Relaxed structures: Pnnm CaBr2(100) on F-43m BAs(100)

3 cells of CaBr2(100) on 8 of BAs(100), with [010] along [011]; the film is strained by +4.0% and −2.0% in the plane and −0.9% along its normal. The learned potential PET-MAD placed the film on the substrate, for up to three pairs of terminations. DFT then relaxed up to 6 Å on each side of the interface, with the rest of the substrate held and the rest of the film rigid, and the same atoms of each slab alone.

The interface (80 As, 80 B, 36 Br and 18 Ca atoms), relaxed in r2SCAN+rVV10:
214
Lattice="6.7606 0 0 0 13.5212 0 0 0 57.6" pbc="T T F"
As 3.379 2.132 6.708
As 3.378 4.646 6.708
As 3.379 8.892 6.708
As 3.378 11.406 6.708
B 2.387 1.757 8.445
B 4.371 1.76 8.448
B 2.387 8.517 8.445
B 4.371 8.52 8.448
B 2.39 5.006 8.451
B 4.367 5.01 8.453
B 2.39 11.767 8.451
B 4.367 11.771 8.453
As 1.796 0.002 9.329
As 4.967 0.004 9.326
As 1.796 6.762 9.329
As 4.967 6.765 9.326
As 1.741 3.38 9.464
As 5.02 3.385 9.463
As 1.741 10.141 9.464
As 5.02 10.146 9.463
B 0 0.001 10.472
B 0 6.762 10.472
B 0 3.382 10.584
B 0 10.142 10.584
B 3.382 0.001 10.703
B 3.382 6.762 10.703
B 3.381 3.38 10.765
B 3.381 10.141 10.765
As 0.001 1.676 11.768
As 0.001 5.089 11.768
As 0.001 8.436 11.768
As 0.001 11.85 11.768
As 3.381 1.679 11.874
As 3.381 5.083 11.874
As 3.381 8.44 11.874
As 3.381 11.843 11.874
B 1.69 1.69 13.012
B 5.07 1.69 13.012
B 1.69 5.07 13.012
B 5.07 5.07 13.012
B 1.69 8.451 13.012
B 5.07 8.451 13.012
B 1.69 11.831 13.012
B 5.07 11.831 13.012
As 1.69 0 14.207
As 5.07 0 14.207
As 1.69 3.38 14.207
As 5.07 3.38 14.207
As 1.69 6.761 14.207
As 5.07 6.761 14.207
As 1.69 10.141 14.207
As 5.07 10.141 14.207
B 0 0 15.402
B 3.38 0 15.402
B 0 3.38 15.402
B 3.38 3.38 15.402
B 0 6.761 15.402
B 3.38 6.761 15.402
B 0 10.141 15.402
B 3.38 10.141 15.402
As 0 1.69 16.597
As 3.38 1.69 16.597
As 0 5.07 16.597
As 3.38 5.07 16.597
As 0 8.451 16.597
As 3.38 8.451 16.597
As 0 11.831 16.597
As 3.38 11.831 16.597
B 1.69 1.69 17.792
B 5.07 1.69 17.792
B 1.69 5.07 17.792
B 5.07 5.07 17.792
B 1.69 8.451 17.792
B 5.07 8.451 17.792
B 1.69 11.831 17.792
B 5.07 11.831 17.792
As 1.69 0 18.988
As 5.07 0 18.988
As 1.69 3.38 18.988
As 5.07 3.38 18.988
As 1.69 6.761 18.988
As 5.07 6.761 18.988
As 1.69 10.141 18.988
As 5.07 10.141 18.988
B 0 0 20.183
B 3.38 0 20.183
B 0 3.38 20.183
B 3.38 3.38 20.183
B 0 6.761 20.183
B 3.38 6.761 20.183
B 0 10.141 20.183
B 3.38 10.141 20.183
As 0 1.69 21.378
As 3.38 1.69 21.378
As 0 5.07 21.378
As 3.38 5.07 21.378
As 0 8.451 21.378
As 3.38 8.451 21.378
As 0 11.831 21.378
As 3.38 11.831 21.378
B 1.69 1.69 22.573
B 5.07 1.69 22.573
B 1.69 5.07 22.573
B 5.07 5.07 22.573
B 1.69 8.451 22.573
B 5.07 8.451 22.573
B 1.69 11.831 22.573
B 5.07 11.831 22.573
As 1.69 0 23.768
As 5.07 0 23.768
As 1.69 3.38 23.768
As 5.07 3.38 23.768
As 1.69 6.761 23.768
As 5.07 6.761 23.768
As 1.69 10.141 23.768
As 5.07 10.141 23.768
B 0 0 24.963
B 3.38 0 24.963
B 0 3.38 24.963
B 3.38 3.38 24.963
B 0 6.761 24.963
B 3.38 6.761 24.963
B 0 10.141 24.963
B 3.38 10.141 24.963
As 3.377 5.07 26.101
As 6.758 5.082 26.128
As 3.376 11.826 26.108
As 0.001 1.685 26.157
As 3.382 1.684 26.187
As 0.001 8.455 26.188
As 3.381 8.456 26.23
As 6.759 11.829 26.153
B 1.725 5.096 27.287
B 5.033 5.09 27.274
B 1.741 11.828 27.314
B 5.021 11.825 27.29
B 1.66 1.669 27.388
B 5.108 1.669 27.382
B 5.117 8.462 27.442
B 1.652 8.464 27.454
As 1.723 3.401 28.517
As 5.065 3.403 28.51
As 5.056 13.461 28.524
As 1.688 6.709 28.601
As 5.071 6.701 28.571
As 1.668 10.222 28.616
As 5.083 10.223 28.583
As 1.671 13.467 28.554
B 0.012 4.221 29.189
B 6.756 5.909 29.536
B 6.735 12.802 29.602
B 6.748 10.992 29.659
B 3.401 0.005 29.793
B 3.413 3.423 29.765
B 3.413 6.735 29.825
B 3.423 10.179 29.826
As 3.261 1.73 30.899
As 3.269 8.457 30.909
As 3.319 5.051 30.991
As 3.259 11.865 30.951
Br 6.599 0.382 31.386
Br 6.596 5.979 31.619
Br 6.626 10.234 31.625
Ca 1.679 3.47 32.903
Ca 1.426 7.974 33.074
Ca 1.446 12.347 33.185
Br 5.778 3.402 34.468
Br 2.262 1.198 34.649
Br 5.712 7.951 34.635
Br 2.26 5.692 34.682
Br 2.281 10.123 34.737
Br 5.714 12.411 34.7
Ca 4.742 1.189 36.171
Ca 4.756 5.649 36.158
Ca 4.733 10.171 36.251
Br 3.608 3.416 37.669
Br 3.608 7.923 37.669
Br 3.608 12.43 37.669
Br 0.228 1.165 38.004
Br 0.228 5.672 38.004
Br 0.228 10.179 38.004
Ca 1.363 3.432 39.474
Ca 1.363 7.939 39.474
Ca 1.363 12.446 39.474
Br 2.496 1.191 40.942
Br 2.496 5.698 40.942
Br 2.496 10.205 40.942
Br 5.876 3.443 41.272
Br 5.876 7.95 41.272
Br 5.876 12.458 41.272
Ca 4.744 1.175 42.741
Ca 4.744 5.682 42.741
Ca 4.744 10.189 42.741
Br 3.608 3.416 44.209
Br 3.608 7.923 44.209
Br 3.608 12.43 44.209
Br 0.228 1.165 44.544
Br 0.228 5.672 44.544
Br 0.228 10.179 44.544
Ca 1.34 3.418 46.02
Ca 1.34 7.925 46.02
Ca 1.34 12.432 46.02
Br 5.72 3.419 47.604
Br 5.72 7.926 47.604
Br 5.72 12.433 47.604
Br 2.281 1.166 47.66
Br 2.281 5.673 47.66
Br 2.281 10.18 47.66
Ca 4.683 1.168 49.235
Ca 4.683 5.675 49.235
Ca 4.683 10.182 49.235
Br 4.191 3.419 50.887
Br 4.191 7.927 50.887
Br 4.191 12.434 50.887

The strained slab of Pnnm CaBr2(100) alone (36 Br and 18 Ca atoms), relaxed in r2SCAN+rVV10:
54
Lattice="6.7606 0 0 0 13.5212 0 0 0 33.6" pbc="T T F"
Br 0.784 1.171 7.048
Br 0.777 5.677 7.05
Br 0.782 10.185 7.046
Ca 1.336 3.424 8.668
Ca 1.335 7.931 8.666
Ca 1.336 12.438 8.666
Br 2.397 1.17 10.294
Br 5.726 3.425 10.274
Br 2.399 5.679 10.292
Br 5.727 7.932 10.274
Br 2.399 10.185 10.292
Br 5.726 12.439 10.273
Ca 4.763 1.171 11.895
Ca 4.763 5.679 11.895
Ca 4.763 10.186 11.895
Br 3.646 3.425 13.362
Br 3.646 7.933 13.362
Br 3.646 12.44 13.362
Br 0.266 1.174 13.698
Br 0.266 5.681 13.698
Br 0.266 10.188 13.698
Ca 1.401 3.442 15.167
Ca 1.401 7.949 15.167
Ca 1.401 12.456 15.167
Br 2.534 1.2 16.635
Br 2.534 5.707 16.635
Br 2.534 10.214 16.635
Br 5.913 3.453 16.965
Br 5.913 7.96 16.965
Br 5.913 12.467 16.965
Ca 4.781 1.184 18.434
Ca 4.781 5.691 18.434
Ca 4.781 10.198 18.434
Br 3.646 3.425 19.902
Br 3.646 7.933 19.902
Br 3.646 12.44 19.902
Br 0.266 1.174 20.237
Br 0.266 5.681 20.237
Br 0.266 10.188 20.237
Ca 1.378 3.428 21.713
Ca 1.378 7.935 21.713
Ca 1.378 12.442 21.713
Br 5.758 3.428 23.298
Br 5.758 7.935 23.298
Br 5.758 12.442 23.298
Br 2.318 1.175 23.354
Br 2.318 5.682 23.354
Br 2.318 10.189 23.354
Ca 4.721 1.177 24.928
Ca 4.721 5.684 24.928
Ca 4.721 10.191 24.928
Br 4.229 3.429 26.581
Br 4.229 7.936 26.581
Br 4.229 12.443 26.581

The interface (80 As, 80 B, 36 Br and 18 Ca atoms), relaxed in r2SCAN+rVV10:
214
Lattice="6.7606 0 0 0 13.5212 0 0 0 57.6" pbc="T T F"
B 3.373 3.38 6.888
B 3.373 10.141 6.888
B 3.384 0 7.116
B 3.384 6.761 7.116
As 0.004 2.063 7.787
As 0.002 4.701 7.789
As 0.004 8.824 7.787
As 0.002 11.462 7.789
As 3.384 1.738 7.969
As 3.382 5.024 7.969
As 3.384 8.499 7.969
As 3.382 11.785 7.969
B 1.58 1.749 9.122
B 5.19 1.747 9.124
B 1.578 5.013 9.124
B 5.188 5.011 9.126
B 1.58 8.509 9.122
B 5.19 8.507 9.124
B 1.578 11.774 9.124
B 5.188 11.772 9.126
As 1.65 0.001 10.255
As 5.112 0 10.256
As 1.65 6.762 10.255
As 5.112 6.76 10.256
As 1.713 3.381 10.363
As 5.05 3.379 10.364
As 1.713 10.142 10.363
As 5.05 10.14 10.364
B 3.38 0 11.447
B 3.38 6.76 11.447
B 0 0 11.494
B 0.001 3.38 11.519
B 3.381 3.38 11.541
B 0 6.761 11.494
B 0.001 10.141 11.519
B 3.381 10.14 11.541
As 0 1.69 12.69
As 3.38 1.69 12.69
As 0 5.07 12.69
As 3.38 5.07 12.69
As 0 8.451 12.69
As 3.38 8.451 12.69
As 0 11.831 12.69
As 3.38 11.831 12.69
B 1.69 1.69 13.885
B 5.07 1.69 13.885
B 1.69 5.07 13.885
B 5.07 5.07 13.885
B 1.69 8.451 13.885
B 5.07 8.451 13.885
B 1.69 11.831 13.885
B 5.07 11.831 13.885
As 1.69 0 15.081
As 5.07 0 15.081
As 1.69 3.38 15.081
As 5.07 3.38 15.081
As 1.69 6.761 15.081
As 5.07 6.761 15.081
As 1.69 10.141 15.081
As 5.07 10.141 15.081
B 0 0 16.276
B 3.38 0 16.276
B 0 3.38 16.276
B 3.38 3.38 16.276
B 0 6.761 16.276
B 3.38 6.761 16.276
B 0 10.141 16.276
B 3.38 10.141 16.276
As 0 1.69 17.471
As 3.38 1.69 17.471
As 0 5.07 17.471
As 3.38 5.07 17.471
As 0 8.451 17.471
As 3.38 8.451 17.471
As 0 11.831 17.471
As 3.38 11.831 17.471
B 1.69 1.69 18.666
B 5.07 1.69 18.666
B 1.69 5.07 18.666
B 5.07 5.07 18.666
B 1.69 8.451 18.666
B 5.07 8.451 18.666
B 1.69 11.831 18.666
B 5.07 11.831 18.666
As 1.69 0 19.861
As 5.07 0 19.861
As 1.69 3.38 19.861
As 5.07 3.38 19.861
As 1.69 6.761 19.861
As 5.07 6.761 19.861
As 1.69 10.141 19.861
As 5.07 10.141 19.861
B 0 0 21.056
B 3.38 0 21.056
B 0 3.38 21.056
B 3.38 3.38 21.056
B 0 6.761 21.056
B 3.38 6.761 21.056
B 0 10.141 21.056
B 3.38 10.141 21.056
As 0 1.69 22.251
As 3.38 1.69 22.251
As 0 5.07 22.251
As 3.38 5.07 22.251
As 0 8.451 22.251
As 3.38 8.451 22.251
As 0 11.831 22.251
As 3.38 11.831 22.251
B 1.69 1.69 23.446
B 5.07 1.69 23.446
B 1.69 5.07 23.446
B 5.07 5.07 23.446
B 1.69 8.451 23.446
B 5.07 8.451 23.446
B 1.69 11.831 23.446
B 5.07 11.831 23.446
As 1.69 0 24.642
As 5.07 0 24.642
As 1.69 3.38 24.642
As 5.07 3.38 24.642
As 1.69 6.761 24.642
As 5.07 6.761 24.642
As 1.69 10.141 24.642
As 5.07 10.141 24.642
B 3.382 3.384 25.845
B 6.759 3.395 25.84
B 6.759 6.746 25.84
B 3.382 6.756 25.845
B 0.001 10.155 25.836
B 3.38 10.151 25.829
B 0.001 13.508 25.836
B 3.38 13.511 25.829
As 0.009 1.692 26.975
As 3.389 1.676 26.995
As 0.009 8.448 26.975
As 3.39 8.465 26.995
As 3.377 11.831 27.044
As 3.382 5.07 27.066
As 6.759 5.07 27.087
As 0.002 11.831 27.078
B 1.665 1.67 28.189
B 5.116 1.662 28.188
B 1.665 8.472 28.189
B 5.116 8.478 28.188
B 1.714 5.071 28.313
B 5.042 5.07 28.33
B 1.718 11.831 28.298
B 5.038 11.83 28.282
As 1.641 0.04 29.456
As 5.125 0.028 29.454
As 1.633 3.328 29.465
As 5.108 3.309 29.464
As 1.632 6.814 29.465
As 5.108 6.832 29.463
As 1.64 10.1 29.456
As 5.126 10.112 29.455
B 3.347 2.47 30.047
B 3.347 7.671 30.046
B 3.368 0.787 30.367
B 3.368 9.354 30.367
Br 3.617 5.07 32.198
Br 3.474 0.396 32.408
Br 3.475 9.745 32.41
Ca 5.33 2.889 32.736
Ca 5.33 7.252 32.736
Ca 5.521 11.831 32.691
Br 0.21 5.07 33.842
Br 0.133 0.6 33.888
Br 0.133 9.541 33.888
Br 3.643 2.792 35.059
Br 3.643 7.348 35.059
Br 3.748 11.831 35.103
Ca 2.144 0.553 36.123
Ca 2.156 5.069 36.083
Ca 2.145 9.586 36.123
Br 0.997 2.816 37.598
Br 0.997 7.323 37.598
Br 0.997 11.83 37.598
Br 4.378 0.565 37.933
Br 4.378 5.072 37.933
Br 4.378 9.579 37.933
Ca 5.513 2.832 39.402
Ca 5.513 7.339 39.402
Ca 5.513 11.846 39.402
Br 6.646 0.591 40.87
Br 6.646 5.098 40.87
Br 6.646 9.605 40.87
Br 3.265 2.843 41.2
Br 3.265 7.35 41.2
Br 3.265 11.857 41.2
Ca 2.133 0.575 42.669
Ca 2.133 5.082 42.669
Ca 2.133 9.589 42.669
Br 0.997 2.816 44.137
Br 0.997 7.323 44.137
Br 0.997 11.83 44.137
Br 4.378 0.565 44.472
Br 4.378 5.072 44.472
Br 4.378 9.579 44.472
Ca 5.49 2.818 45.948
Ca 5.49 7.325 45.948
Ca 5.49 11.832 45.948
Br 3.109 2.819 47.533
Br 3.109 7.326 47.533
Br 3.109 11.833 47.533
Br 6.431 0.566 47.589
Br 6.431 5.073 47.589
Br 6.431 9.58 47.589
Ca 2.072 0.568 49.163
Ca 2.072 5.075 49.163
Ca 2.072 9.582 49.163
Br 1.581 2.819 50.816
Br 1.581 7.326 50.816
Br 1.581 11.833 50.816
